Relaxed structures from a DFT study of an adlayer of SiH on Ir(211)

They can include metastable forms and reference structures, such as a clean host or a free molecule. Learned potentials proposed many of the starting structures, and made any amorphous part.

A slab (H18Ir72Si18), relaxed in rev-vdW-DF2 with the first 36 atoms held:
108
Lattice="10.5678 0 0 -2.1136 10.3543 0 0 0 25" pbc="T T F"
Ir 9.511 0.863 6
Ir 7.397 2.589 6
Ir 5.284 4.314 6
Ir 3.17 6.04 6
Ir 1.057 7.766 6
Ir -1.057 9.492 6
Ir 3.523 0 6.788
Ir 1.409 1.726 6.788
Ir -0.705 3.451 6.788
Ir 7.75 5.177 6.788
Ir 5.636 6.903 6.788
Ir 3.523 8.629 6.788
Ir 5.988 0.863 7.575
Ir 3.875 2.589 7.575
Ir 1.761 4.314 7.575
Ir -0.352 6.04 7.575
Ir 8.102 7.766 7.575
Ir 5.988 9.492 7.575
Ir 0 0 8.363
Ir 8.454 1.726 8.363
Ir 6.341 3.451 8.363
Ir 4.227 5.177 8.363
Ir 2.114 6.903 8.363
Ir 0 8.629 8.363
Ir 2.466 0.863 9.151
Ir 0.352 2.589 9.151
Ir 8.806 4.314 9.151
Ir 6.693 6.04 9.151
Ir 4.579 7.766 9.151
Ir 2.466 9.492 9.151
Ir 7.045 0 9.938
Ir 4.932 1.726 9.938
Ir 2.818 3.451 9.938
Ir 0.705 5.177 9.938
Ir -1.409 6.903 9.938
Ir 7.045 8.629 9.938
Ir 7.388 2.579 10.64
Ir 3.161 6.031 10.64
Ir -1.066 9.482 10.64
Ir 9.499 0.862 10.663
Ir 5.272 4.314 10.663
Ir 1.045 7.765 10.663
Ir 1.415 1.732 11.514
Ir 9.855 3.45 11.534
Ir 7.755 5.183 11.514
Ir 5.628 6.901 11.534
Ir 3.528 8.635 11.514
Ir 1.401 10.353 11.534
Ir 5.984 0.849 12.283
Ir 3.869 2.586 12.278
Ir 1.757 4.301 12.283
Ir -0.358 6.037 12.278
Ir 8.098 7.752 12.283
Ir 5.982 9.489 12.278
Ir 0.034 0.006 12.988
Ir 8.445 1.71 13.019
Ir 6.375 3.457 12.988
Ir 4.218 5.161 13.019
Ir 2.148 6.909 12.988
Ir -0.01 8.613 13.019
Ir 2.488 0.775 14.091
Ir 8.828 4.226 14.091
Ir 4.601 7.677 14.091
Ir 0.385 2.529 14.167
Ir 6.726 5.981 14.168
Ir 2.499 9.432 14.167
Ir 4.999 1.826 14.643
Ir 0.772 5.277 14.644
Ir 7.112 8.728 14.644
Si 9.484 0.789 14.983
Si 5.257 4.24 14.983
Si 1.03 7.692 14.982
Si 7.276 2.631 15.13
Si 3.048 6.082 15.13
Si -1.178 9.533 15.13
Ir 7.252 0.29 15.191
Ir 3.025 3.741 15.191
Ir -1.202 7.192 15.19
Si 1.746 1.964 15.986
Si 8.087 5.416 15.986
Si 3.859 8.867 15.986
Si 3.593 0.02 16.103
Si -0.634 3.471 16.103
Si 5.707 6.924 16.103
H 7.011 3.265 16.499
H 2.783 6.716 16.499
H -1.443 10.168 16.498
H 9.155 2.481 16.942
H 4.929 5.933 16.942
H 0.701 9.384 16.942
Si 4.961 1.619 17.062
Si 0.734 5.071 17.062
Si 7.074 8.524 17.062
H 1.313 1.497 17.34
H 7.655 4.949 17.34
H 3.427 8.4 17.34
Si 6.965 0.643 17.571
Si 2.738 4.095 17.571
Si -1.49 7.547 17.571
H 4.419 2.658 17.987
H 0.191 6.109 17.987
H 6.534 9.563 17.987
H 7.995 1.529 18.202
H 3.768 4.98 18.202
H -0.459 8.433 18.2
H 2.455 3.02 18.577
H 8.796 6.473 18.577
H 4.569 9.923 18.577

A slab (H18Ir72Si18), relaxed in rev-vdW-DF2 with the first 36 atoms held:
108
Lattice="10.5678 0 0 -2.1136 10.3543 0 0 0 25" pbc="T T F"
Ir 9.511 0.863 6
Ir 7.397 2.589 6
Ir 5.284 4.314 6
Ir 3.17 6.04 6
Ir 1.057 7.766 6
Ir -1.057 9.492 6
Ir 3.523 0 6.788
Ir 1.409 1.726 6.788
Ir -0.705 3.451 6.788
Ir 7.75 5.177 6.788
Ir 5.636 6.903 6.788
Ir 3.523 8.629 6.788
Ir 5.988 0.863 7.575
Ir 3.875 2.589 7.575
Ir 1.761 4.314 7.575
Ir -0.352 6.04 7.575
Ir 8.102 7.766 7.575
Ir 5.988 9.492 7.575
Ir 0 0 8.363
Ir 8.454 1.726 8.363
Ir 6.341 3.451 8.363
Ir 4.227 5.177 8.363
Ir 2.114 6.903 8.363
Ir 0 8.629 8.363
Ir 2.466 0.863 9.151
Ir 0.352 2.589 9.151
Ir 8.806 4.314 9.151
Ir 6.693 6.04 9.151
Ir 4.579 7.766 9.151
Ir 2.466 9.492 9.151
Ir 7.045 0 9.938
Ir 4.932 1.726 9.938
Ir 2.818 3.451 9.938
Ir 0.705 5.177 9.938
Ir -1.409 6.903 9.938
Ir 7.045 8.629 9.938
Ir 1.055 7.759 10.629
Ir 9.498 0.849 10.663
Ir 7.396 2.582 10.659
Ir 5.279 4.297 10.654
Ir 3.172 6.032 10.668
Ir -1.069 9.489 10.664
Ir 3.53 0.001 11.504
Ir 1.405 1.719 11.526
Ir -0.703 3.453 11.505
Ir 7.75 5.182 11.501
Ir 5.645 6.906 11.514
Ir 3.523 8.636 11.522
Ir 5.988 0.868 12.278
Ir 3.871 2.587 12.271
Ir 1.762 4.308 12.266
Ir -0.351 6.045 12.277
Ir 8.098 7.764 12.28
Ir 5.972 9.482 12.278
Ir 8.489 1.725 13.03
Ir 6.349 3.485 13.022
Ir 4.229 5.163 13.026
Ir 2.108 6.888 12.971
Ir 0.013 8.622 12.963
Ir 8.418 10.319 13.08
Ir 0.366 2.597 14.021
Ir 8.797 4.3 13.978
Ir 6.66 6.052 14.02
Ir 2.441 0.83 14.071
Ir 4.543 7.748 14.13
Ir 2.421 9.391 14.062
Ir 4.976 1.789 14.696
Ir -1.313 7.007 14.828
Ir 7.206 0.057 14.866
Si 7.313 2.466 15.002
Ir 0.903 5.404 15.019
Si 3.16 6.031 14.968
Si -1.014 9.441 14.965
Si 9.479 0.876 15.136
Si 5.326 4.195 15.119
Si 0.975 7.757 15.083
Ir 3.07 3.714 15.23
Ir 7.342 8.867 15.447
Si 1.643 2.033 15.912
Si -0.493 3.745 15.869
Si 7.931 5.415 15.861
Si 3.747 0.156 16.008
Si 5.797 7.126 15.995
Si 3.586 8.763 16.18
H 7.548 2.769 16.455
H 5.862 4.26 16.516
H 0.893 8.247 16.543
H 9.504 1.356 16.562
Si 5.858 0.882 16.701
Si 5.668 9.432 17.024
H 9.521 3.203 17.138
H 2.844 7.804 17.092
H 7.509 4.849 17.167
H 5.528 6.348 17.242
H 2.968 0.047 17.284
H 1.164 1.584 17.253
Si -0.787 7.001 17.306
Si 1.051 5.479 17.469
Si 3.09 4.255 17.56
Si 8.397 8.847 17.655
H 6.237 1.631 17.943
H 4.317 4.941 18.074
H 8.882 6.072 18.098
H -1.667 10.178 18.121
H 0.251 4.452 18.239
H 5.939 10.282 18.227
H 2.821 3.151 18.548
H 7.436 8.396 18.73

A slab (H18Ir72Si18), relaxed in rev-vdW-DF2 with the first 36 atoms held:
108
Lattice="10.5678 0 0 -2.1136 10.3543 0 0 0 25" pbc="T T F"
Ir 9.511 0.863 6
Ir 7.397 2.589 6
Ir 5.284 4.314 6
Ir 3.17 6.04 6
Ir 1.057 7.766 6
Ir -1.057 9.492 6
Ir 3.523 0 6.788
Ir 1.409 1.726 6.788
Ir -0.705 3.451 6.788
Ir 7.75 5.177 6.788
Ir 5.636 6.903 6.788
Ir 3.523 8.629 6.788
Ir 5.988 0.863 7.575
Ir 3.875 2.589 7.575
Ir 1.761 4.314 7.575
Ir -0.352 6.04 7.575
Ir 8.102 7.766 7.575
Ir 5.988 9.492 7.575
Ir 0 0 8.363
Ir 8.454 1.726 8.363
Ir 6.341 3.451 8.363
Ir 4.227 5.177 8.363
Ir 2.114 6.903 8.363
Ir 0 8.629 8.363
Ir 2.466 0.863 9.151
Ir 0.352 2.589 9.151
Ir 8.806 4.314 9.151
Ir 6.693 6.04 9.151
Ir 4.579 7.766 9.151
Ir 2.466 9.492 9.151
Ir 7.045 0 9.938
Ir 4.932 1.726 9.938
Ir 2.818 3.451 9.938
Ir 0.705 5.177 9.938
Ir -1.409 6.903 9.938
Ir 7.045 8.629 9.938
Ir 1.05 7.761 10.633
Ir 9.5 0.851 10.652
Ir 7.39 2.58 10.653
Ir 5.278 4.303 10.652
Ir 3.17 6.03 10.669
Ir -1.063 9.489 10.662
Ir 1.413 1.734 11.518
Ir -0.703 3.45 11.504
Ir 7.748 5.177 11.506
Ir 5.642 6.899 11.524
Ir 3.522 8.632 11.519
Ir 1.414 10.352 11.526
Ir 5.977 0.861 12.295
Ir 3.871 2.574 12.279
Ir 1.762 4.305 12.271
Ir -0.353 6.04 12.281
Ir 8.1 7.763 12.279
Ir 5.983 9.482 12.277
Ir 0.001 0.018 13.016
Ir 8.482 1.736 13.016
Ir 6.338 3.473 12.997
Ir 4.216 5.145 13.034
Ir 2.11 6.914 12.982
Ir 0.028 8.628 12.988
Ir 0.368 2.564 14.017
Ir 8.77 4.265 13.987
Ir 6.633 5.986 14.07
Ir 4.554 7.726 14.105
Ir 2.448 0.806 14.178
Ir 2.417 9.416 14.199
Ir 7.105 0.064 14.663
Ir 5.004 1.864 14.701
Ir -1.345 7.001 14.836
Ir 0.814 5.31 14.897
Si 3.099 6.032 14.95
Si -1.106 9.407 14.941
Si 7.289 2.426 15.044
Si 9.388 0.792 15.078
Si 0.937 7.677 15.085
Ir 7.178 8.812 15.054
Si 5.304 4.223 15.167
Ir 3.041 3.749 15.284
Si -0.526 3.659 15.87
Si 7.945 5.343 15.89
Si 1.636 2.051 15.965
Si 5.864 7.175 15.979
Si 3.564 8.586 16.12
Si 3.651 0.154 16.152
H 9.538 1.185 16.523
H 7.552 2.664 16.512
H 5.777 4.308 16.594
H 0.943 7.984 16.563
H -0.979 9.713 16.695
H 2.89 7.478 16.943
Si 5.184 1.571 17.092
H 9.49 3.047 17.11
Si 4.732 10.348 17.056
H 7.552 4.7 17.171
Si 8.271 8.956 17.153
H 0.766 9.743 17.192
H 1.155 1.573 17.306
H 5.567 6.628 17.342
Si 0.811 5.524 17.369
Si -1.091 6.975 17.381
Si 2.916 4.42 17.58
H 4.95 2.623 18.128
H 4.074 5.219 18.096
H 5.775 10.147 18.105
H 0.064 4.465 18.158
H 8.568 6.237 18.34
H 7.827 9.854 18.274
H 2.648 3.373 18.626

A slab (H18Ir72Si18), relaxed in rev-vdW-DF2 with the first 36 atoms held:
108
Lattice="10.5678 0 0 -2.1136 10.3543 0 0 0 25" pbc="T T F"
Ir 9.511 0.863 6
Ir 7.397 2.589 6
Ir 5.284 4.314 6
Ir 3.17 6.04 6
Ir 1.057 7.766 6
Ir -1.057 9.492 6
Ir 3.523 0 6.788
Ir 1.409 1.726 6.788
Ir -0.705 3.451 6.788
Ir 7.75 5.177 6.788
Ir 5.636 6.903 6.788
Ir 3.523 8.629 6.788
Ir 5.988 0.863 7.575
Ir 3.875 2.589 7.575
Ir 1.761 4.314 7.575
Ir -0.352 6.04 7.575
Ir 8.102 7.766 7.575
Ir 5.988 9.492 7.575
Ir 0 0 8.363
Ir 8.454 1.726 8.363
Ir 6.341 3.451 8.363
Ir 4.227 5.177 8.363
Ir 2.114 6.903 8.363
Ir 0 8.629 8.363
Ir 2.466 0.863 9.151
Ir 0.352 2.589 9.151
Ir 8.806 4.314 9.151
Ir 6.693 6.04 9.151
Ir 4.579 7.766 9.151
Ir 2.466 9.492 9.151
Ir 7.045 0 9.938
Ir 4.932 1.726 9.938
Ir 2.818 3.451 9.938
Ir 0.705 5.177 9.938
Ir -1.409 6.903 9.938
Ir 7.045 8.629 9.938
Ir 9.513 0.858 10.649
Ir 7.383 2.578 10.655
Ir 5.288 4.302 10.661
Ir 3.163 6.037 10.668
Ir 1.047 7.755 10.684
Ir -1.058 9.475 10.677
Ir 3.502 0.013 11.519
Ir 1.398 1.73 11.512
Ir -0.694 3.445 11.525
Ir 7.755 5.177 11.519
Ir 5.626 6.905 11.5
Ir 3.533 8.634 11.504
Ir 5.981 0.859 12.25
Ir 3.867 2.584 12.269
Ir 1.753 4.325 12.295
Ir -0.358 6.024 12.289
Ir 8.1 7.744 12.256
Ir 6.005 9.498 12.266
Ir 8.435 1.725 12.985
Ir 6.322 3.454 13.039
Ir 4.24 5.212 13.03
Ir -2.089 10.35 12.984
Ir 2.144 6.974 13.062
Ir -0.047 8.574 13.13
Ir 2.407 9.523 13.875
Ir 8.742 4.265 14.011
Ir 6.632 6.045 13.966
Ir 2.395 0.834 14.067
Ir 4.574 8.016 14.095
Ir 0.193 2.474 14.222
Ir 2.841 3.481 14.652
Ir 7.224 8.619 14.702
Ir 0.807 5.25 14.793
Si 9.166 0.594 14.907
Ir 5.052 1.758 15.003
Si 7.324 2.333 14.979
Si 5.119 4.165 15.041
Si 3.143 5.99 14.993
Si -1.124 9.489 15.128
Si 1.154 7.695 15.185
Ir -1.157 7.087 15.416
Si 4.202 9.906 15.581
Si 3.711 0.082 15.897
Si 7.825 5.367 15.856
Si 5.746 7.254 15.91
Si 1.551 1.993 16.091
Si 9.49 3.103 16.186
H 5.248 4.651 16.445
H 3.48 6.185 16.436
H 1.831 7.76 16.536
H -1.255 10.062 16.53
Si 1.869 4.2 16.738
Ir 8.12 1.194 16.945
Si -0.38 5.25 16.887
H 3.528 9.438 16.872
H 5.533 6.433 17.14
Si 6.976 9.337 17.104
H 7.269 4.877 17.156
H 1.168 9.944 17.235
H 1.712 1.185 17.342
Si 5.674 1.984 17.307
Si 8.833 7.952 17.619
H 5.806 8.464 17.605
H 2.716 4.836 17.804
H 5.521 3.342 17.926
H 8.837 1.785 18.286
H -0.046 5.627 18.303
H -0.556 8.53 18.346
H 8.274 6.893 18.538
Si 6.653 0.596 18.821
H 4.224 9.507 19.031
H 6.837 1.286 20.132

A slab (H18Ir72Si18), relaxed in rev-vdW-DF2 with the first 36 atoms held:
108
Lattice="10.5678 0 0 -2.1136 10.3543 0 0 0 25" pbc="T T F"
Ir 9.511 0.863 6
Ir 7.397 2.589 6
Ir 5.284 4.314 6
Ir 3.17 6.04 6
Ir 1.057 7.766 6
Ir -1.057 9.492 6
Ir 3.523 0 6.788
Ir 1.409 1.726 6.788
Ir -0.705 3.451 6.788
Ir 7.75 5.177 6.788
Ir 5.636 6.903 6.788
Ir 3.523 8.629 6.788
Ir 5.988 0.863 7.575
Ir 3.875 2.589 7.575
Ir 1.761 4.314 7.575
Ir -0.352 6.04 7.575
Ir 8.102 7.766 7.575
Ir 5.988 9.492 7.575
Ir 0 0 8.363
Ir 8.454 1.726 8.363
Ir 6.341 3.451 8.363
Ir 4.227 5.177 8.363
Ir 2.114 6.903 8.363
Ir 0 8.629 8.363
Ir 2.466 0.863 9.151
Ir 0.352 2.589 9.151
Ir 8.806 4.314 9.151
Ir 6.693 6.04 9.151
Ir 4.579 7.766 9.151
Ir 2.466 9.492 9.151
Ir 7.045 0 9.938
Ir 4.932 1.726 9.938
Ir 2.818 3.451 9.938
Ir 0.705 5.177 9.938
Ir -1.409 6.903 9.938
Ir 7.045 8.629 9.938
Ir 9.505 0.855 10.656
Ir 7.391 2.581 10.656
Ir 5.277 4.306 10.656
Ir 3.164 6.032 10.656
Ir 1.05 7.758 10.656
Ir -1.063 9.483 10.656
Ir 3.523 0.001 11.527
Ir 1.41 1.727 11.527
Ir -0.704 3.453 11.527
Ir 7.751 5.178 11.527
Ir 5.637 6.904 11.527
Ir 3.524 8.63 11.527
Ir 5.983 0.856 12.257
Ir 3.87 2.582 12.257
Ir 1.756 4.308 12.257
Ir -0.357 6.034 12.257
Ir 8.097 7.759 12.257
Ir 5.983 9.485 12.257
Ir 0.014 0.018 13.014
Ir 8.469 1.744 13.014
Ir 6.355 3.469 13.015
Ir 4.242 5.195 13.014
Ir 2.128 6.921 13.014
Ir 0.014 8.646 13.015
Ir 2.409 0.793 14.106
Ir 0.295 2.519 14.105
Ir 8.75 4.244 14.107
Ir 6.637 5.971 14.103
Ir 4.522 7.696 14.108
Ir 2.409 9.422 14.104
Ir 7.124 0.096 14.794
Ir 5.009 1.82 14.794
Ir 2.896 3.547 14.795
Ir 0.783 5.273 14.794
Ir -1.332 6.998 14.795
Ir 7.123 8.724 14.794
Si 5.203 4.215 15.05
Si 9.431 0.764 15.051
Si 7.317 2.49 15.051
Si 3.09 5.942 15.052
Si 0.976 7.667 15.051
Si -1.138 9.393 15.051
Si 3.627 0.127 16.137
Si 1.513 1.854 16.137
Si -0.6 3.578 16.138
Si 7.854 5.306 16.136
Si 5.741 7.029 16.138
Si 3.626 8.756 16.139
H 9.588 0.954 16.528
H 7.47 2.682 16.529
H 5.362 4.405 16.526
H 3.245 6.131 16.529
H 1.131 7.859 16.527
H -0.982 9.583 16.529
Si 5.867 0.712 16.764
Si 3.753 2.438 16.765
Si 1.639 4.165 16.765
Si -0.475 5.889 16.765
Si 7.979 7.616 16.764
Si 5.865 9.34 16.765
H 0.871 1.066 17.236
H 9.324 2.791 17.236
H 7.212 4.519 17.236
H 5.097 6.242 17.236
H 2.983 7.968 17.236
H 0.87 9.694 17.235
H 6.449 1.426 17.945
H 4.336 3.153 17.945
H 2.221 4.879 17.946
H 0.109 6.604 17.946
H 8.561 8.33 17.946
H 6.449 10.055 17.945

A slab (H18Ir72Si18), relaxed in rev-vdW-DF2 with the first 36 atoms held:
108
Lattice="10.5678 0 0 -2.1136 10.3543 0 0 0 25" pbc="T T F"
Ir 9.511 0.863 6
Ir 7.397 2.589 6
Ir 5.284 4.314 6
Ir 3.17 6.04 6
Ir 1.057 7.766 6
Ir -1.057 9.492 6
Ir 3.523 0 6.788
Ir 1.409 1.726 6.788
Ir -0.705 3.451 6.788
Ir 7.75 5.177 6.788
Ir 5.636 6.903 6.788
Ir 3.523 8.629 6.788
Ir 5.988 0.863 7.575
Ir 3.875 2.589 7.575
Ir 1.761 4.314 7.575
Ir -0.352 6.04 7.575
Ir 8.102 7.766 7.575
Ir 5.988 9.492 7.575
Ir 0 0 8.363
Ir 8.454 1.726 8.363
Ir 6.341 3.451 8.363
Ir 4.227 5.177 8.363
Ir 2.114 6.903 8.363
Ir 0 8.629 8.363
Ir 2.466 0.863 9.151
Ir 0.352 2.589 9.151
Ir 8.806 4.314 9.151
Ir 6.693 6.04 9.151
Ir 4.579 7.766 9.151
Ir 2.466 9.492 9.151
Ir 7.045 0 9.938
Ir 4.932 1.726 9.938
Ir 2.818 3.451 9.938
Ir 0.705 5.177 9.938
Ir -1.409 6.903 9.938
Ir 7.045 8.629 9.938
Ir 1.067 7.755 10.635
Ir 9.5 0.854 10.661
Ir 7.391 2.579 10.665
Ir 5.274 4.304 10.666
Ir 3.168 6.036 10.653
Ir -1.061 9.493 10.653
Ir 3.527 0.004 11.524
Ir 1.401 1.713 11.54
Ir 9.862 3.445 11.519
Ir 7.747 5.174 11.519
Ir 5.639 6.907 11.522
Ir 3.529 8.636 11.545
Ir -0.348 6.031 12.245
Ir 8.099 7.767 12.241
Ir 5.981 0.857 12.274
Ir 3.872 2.579 12.27
Ir 1.747 4.316 12.275
Ir 5.973 9.482 12.27
Ir 8.477 1.74 13.046
Ir 6.372 3.476 13.036
Ir 4.255 5.202 13.031
Ir 2.13 6.912 12.963
Ir 0.029 8.627 12.962
Ir 8.427 10.334 13.046
Ir 0.316 2.546 14.124
Ir 8.813 4.281 14.133
Ir 6.696 6.038 14.092
Ir 2.4 0.739 14.154
Ir 4.472 7.658 14.16
Ir 2.389 9.365 14.165
Ir 2.836 3.509 14.633
Ir -1.352 6.957 14.567
Ir 7.094 0.045 14.758
Ir 0.85 5.376 14.76
Ir 5.008 1.881 14.901
Si 5.208 4.255 15.024
Si -1.082 9.341 14.959
Si 9.414 0.783 15.082
Si 7.329 2.481 15.051
Si 0.917 7.678 15.126
Si 3.106 5.857 15.159
Ir 7.243 8.76 15.207
Si 5.754 7.091 16.043
Si 1.562 1.866 16.071
Si -0.509 3.643 16.093
Si 7.892 5.324 16.07
Si 3.671 0.178 16.169
Si 3.565 8.718 16.204
H 9.463 1.142 16.538
H 7.637 2.572 16.509
H 5.162 4.656 16.466
H 3.4 5.934 16.632
H 0.886 7.963 16.608
Si 3.625 2.639 16.736
Si 5.885 0.747 16.79
H 7.038 4.404 16.92
H -0.718 9.28 16.875
Si 5.694 9.423 16.876
Si 0.561 5.452 17.107
H 0.776 1.29 17.222
H 9.396 2.827 17.174
H 2.819 7.915 17.23
Si 8.517 8.58 17.242
H 0.898 9.845 17.323
H 5.671 6.376 17.357
Si 9.135 6.409 17.769
H 4.134 3.391 17.926
H 6.379 1.516 17.977
H 1.694 5.276 18.076
H 6.08 10.202 18.09
H 8.097 9.466 18.385
H 8.736 6.036 19.179

A slab (H18Ir72Si18), relaxed in rev-vdW-DF2 with the first 36 atoms held:
108
Lattice="10.5678 0 0 -2.1136 10.3543 0 0 0 25" pbc="T T F"
Ir 9.511 0.863 6
Ir 7.397 2.589 6
Ir 5.284 4.314 6
Ir 3.17 6.04 6
Ir 1.057 7.766 6
Ir -1.057 9.492 6
Ir 3.523 0 6.788
Ir 1.409 1.726 6.788
Ir -0.705 3.451 6.788
Ir 7.75 5.177 6.788
Ir 5.636 6.903 6.788
Ir 3.523 8.629 6.788
Ir 5.988 0.863 7.575
Ir 3.875 2.589 7.575
Ir 1.761 4.314 7.575
Ir -0.352 6.04 7.575
Ir 8.102 7.766 7.575
Ir 5.988 9.492 7.575
Ir 0 0 8.363
Ir 8.454 1.726 8.363
Ir 6.341 3.451 8.363
Ir 4.227 5.177 8.363
Ir 2.114 6.903 8.363
Ir 0 8.629 8.363
Ir 2.466 0.863 9.151
Ir 0.352 2.589 9.151
Ir 8.806 4.314 9.151
Ir 6.693 6.04 9.151
Ir 4.579 7.766 9.151
Ir 2.466 9.492 9.151
Ir 7.045 0 9.938
Ir 4.932 1.726 9.938
Ir 2.818 3.451 9.938
Ir 0.705 5.177 9.938
Ir -1.409 6.903 9.938
Ir 7.045 8.629 9.938
Ir 5.272 4.308 10.65
Ir 9.499 0.86 10.66
Ir 7.396 2.575 10.674
Ir 3.167 6.033 10.662
Ir 1.051 7.761 10.662
Ir -1.068 9.481 10.681
Ir 1.395 1.721 11.534
Ir -0.693 3.43 11.516
Ir 7.768 5.187 11.488
Ir 5.643 6.909 11.503
Ir 3.525 8.644 11.505
Ir 1.398 10.349 11.529
Ir 5.981 0.866 12.276
Ir 3.884 2.601 12.265
Ir 1.761 4.32 12.274
Ir -0.348 6.032 12.261
Ir 8.097 7.741 12.269
Ir 5.977 9.494 12.275
Ir 8.435 1.683 13.024
Ir 6.382 3.508 13
Ir 4.285 5.231 13.048
Ir 2.139 6.943 13.022
Ir 8.409 10.309 13
Ir -0.02 8.571 13.068
Ir 2.446 0.796 14.007
Ir 8.856 4.268 13.967
Ir 6.742 6.051 14.028
Ir 4.603 7.816 14.003
Ir 2.435 9.456 14.046
Ir 0.213 2.349 14.184
Ir 4.985 1.838 14.687
Ir 2.822 3.481 14.695
Ir 0.739 5.261 14.716
Si 7.298 2.645 15.006
Si 3.079 5.894 14.98
Ir 7.127 8.774 15.029
Si -1.164 9.47 14.961
Si 5.082 4.158 15.054
Si 1.121 7.607 15.144
Ir 7.258 0.352 15.219
Ir -1.147 7.145 15.396
Si 9.517 0.759 15.476
Si 7.794 5.111 15.846
Si 5.8 7.081 15.891
Si 3.789 8.949 15.897
Si 3.681 0.171 15.965
Si -0.47 3.665 16.018
Si 1.611 1.988 16.063
H -1.167 10.13 16.339
H 7.129 3.533 16.387
H 3.419 6.131 16.418
H 5.207 4.553 16.501
H 1.771 7.616 16.508
Si 1.701 4.281 16.687
H 9.859 0.973 16.944
Si 4.893 1.72 17.133
H 0.575 9.509 17.078
H 9.223 3.37 17.203
H 5.264 6.632 17.208
H 3.518 8.392 17.261
H 1.651 1.233 17.357
Si -0.635 8.453 17.367
Si 7.596 8.529 17.398
Si 6.949 0.768 17.565
Si 8.389 6.339 17.607
H 4.078 2.693 17.941
H 2.236 4.939 17.92
H 7.942 1.714 18.176
H 0.057 7.769 18.523
H 6.721 9.105 18.474
H 4.7 10.004 18.554
H 9.186 5.685 18.695

A slab (H19Ir72Si19), relaxed in rev-vdW-DF2 with the first 36 atoms held:
110
Lattice="10.5678 0 0 -2.1136 10.3543 0 0 0 25" pbc="T T F"
Ir 9.511 0.863 6
Ir 7.397 2.589 6
Ir 5.284 4.314 6
Ir 3.17 6.04 6
Ir 1.057 7.766 6
Ir -1.057 9.492 6
Ir 3.523 0 6.788
Ir 1.409 1.726 6.788
Ir -0.705 3.451 6.788
Ir 7.75 5.177 6.788
Ir 5.636 6.903 6.788
Ir 3.523 8.629 6.788
Ir 5.988 0.863 7.575
Ir 3.875 2.589 7.575
Ir 1.761 4.314 7.575
Ir -0.352 6.04 7.575
Ir 8.102 7.766 7.575
Ir 5.988 9.492 7.575
Ir 0 0 8.363
Ir 8.454 1.726 8.363
Ir 6.341 3.451 8.363
Ir 4.227 5.177 8.363
Ir 2.114 6.903 8.363
Ir 0 8.629 8.363
Ir 2.466 0.863 9.151
Ir 0.352 2.589 9.151
Ir 8.806 4.314 9.151
Ir 6.693 6.04 9.151
Ir 4.579 7.766 9.151
Ir 2.466 9.492 9.151
Ir 7.045 0 9.938
Ir 4.932 1.726 9.938
Ir 2.818 3.451 9.938
Ir 0.705 5.177 9.938
Ir -1.409 6.903 9.938
Ir 7.045 8.629 9.938
Ir 1.053 7.761 10.622
Ir 9.499 0.851 10.66
Ir 7.393 2.583 10.655
Ir 5.274 4.3 10.66
Ir 3.172 6.033 10.664
Ir -1.064 9.491 10.664
Ir 3.533 0.004 11.52
Ir 1.405 1.724 11.522
Ir -0.703 3.45 11.499
Ir 7.748 5.179 11.499
Ir 5.636 6.899 11.522
Ir 3.525 8.639 11.52
Ir 5.987 0.86 12.287
Ir 3.873 2.575 12.268
Ir 1.762 4.31 12.271
Ir -0.352 6.04 12.274
Ir 8.098 7.766 12.271
Ir 5.977 9.487 12.268
Ir 8.486 1.727 13.018
Ir 6.336 3.482 13.018
Ir 2.105 6.911 12.958
Ir 0.01 8.622 12.958
Ir 4.202 5.147 13.067
Ir 8.43 10.324 13.067
Ir 0.388 2.582 14.021
Ir 8.788 4.292 13.961
Ir 6.679 6.072 14.021
Ir 2.468 0.825 14.096
Ir 4.542 7.759 14.095
Ir 2.399 9.41 14.147
Ir 7.191 0.055 14.792
Ir 4.958 1.879 14.793
Ir 0.831 5.309 14.881
Ir -1.306 7.053 14.88
Si 7.297 2.464 15.003
Si 3.114 6.094 14.961
Si -0.992 9.447 14.962
Si 9.469 0.911 15.108
Si 5.339 4.282 15.107
Si 0.988 7.682 15.059
Ir 3.045 3.805 15.397
Ir 7.347 8.921 15.398
Si -0.526 3.687 15.847
Si 7.945 5.399 15.847
Si 1.633 1.962 15.97
Si 5.823 7.168 15.969
Si 3.587 0.087 16.175
Si 3.595 8.706 16.174
H 9.419 1.396 16.532
H 7.538 2.759 16.457
H 5.823 4.329 16.531
H 1.142 7.875 16.547
Si 5.881 0.729 16.687
Si 3.885 2.282 16.974
Si 5.685 9.438 16.973
H 9.512 3.189 17.14
H 7.561 4.778 17.138
H 0.893 1.626 17.226
H 5.639 6.374 17.222
H 2.938 7.809 17.188
H 0.727 9.618 17.19
Si 0.792 5.612 17.336
Si -1.003 7.073 17.336
Si 2.903 4.758 17.66
Si 8.312 8.974 17.661
H 6.46 1.439 17.871
H 4.108 5.497 18.139
H -1.781 10.305 18.141
H 4.684 2.733 18.154
H 0.166 4.518 18.175
H 8.62 6.239 18.175
H 5.971 10.309 18.155
H 2.637 3.703 18.709
H 7.33 8.502 18.709
